Relaxed structures from a DFT study of the gas-phase reaction Si(CH3)3(NHSi(CH3)3) + Si(NH2)4 → Si(CH3)3(NHSi(NH2)3) + Si(CH3)3(NH2); second reactant: a molecular model of an amino group, surface modeled: silicon nitride

They can include metastable forms and fragments. Learned potentials proposed many of the starting structures.

The reactants' complex (6 C, 27 H, 5 N and 3 Si atoms, singlet), relaxed in ωB97X-D3(BJ):
41
pbc="F F F"
C 3.123 0.446 -1.591
H 2.853 1.116 -2.422
H 3.098 -0.588 -1.973
H 4.161 0.673 -1.296
Si 1.945 0.65 -0.147
C 2.473 -0.517 1.219
H 1.812 -0.425 2.096
H 3.507 -0.316 1.542
H 2.43 -1.56 0.863
C 2.031 2.425 0.44
H 1.38 2.59 1.313
H 3.062 2.684 0.729
H 1.724 3.129 -0.35
N 0.315 0.262 -0.569
H 0.085 -0.724 -0.466
Si -0.847 1.195 -1.448
C -0.067 1.984 -2.958
H 0.753 2.665 -2.676
H -0.808 2.575 -3.521
H 0.349 1.22 -3.634
C -2.231 0.044 -1.964
H -1.853 -0.798 -2.566
H -2.743 -0.357 -1.074
H -2.981 0.579 -2.568
C -1.57 2.561 -0.388
H -2.309 3.146 -0.96
H -0.793 3.256 -0.036
H -2.081 2.144 0.494
N -1.64 -0.618 1.857
H -1.039 0.008 1.338
H -1.998 -0.191 2.697
Si -1.289 -2.297 1.841
N -0.911 -2.6 0.175
H -0.532 -3.508 -0.05
H -1.599 -2.331 -0.515
N 0.052 -2.996 2.662
H 0.988 -2.786 2.349
H 0.018 -3.075 3.666
N -2.646 -3.008 2.619
H -2.648 -3.99 2.842
H -3.574 -2.665 2.429
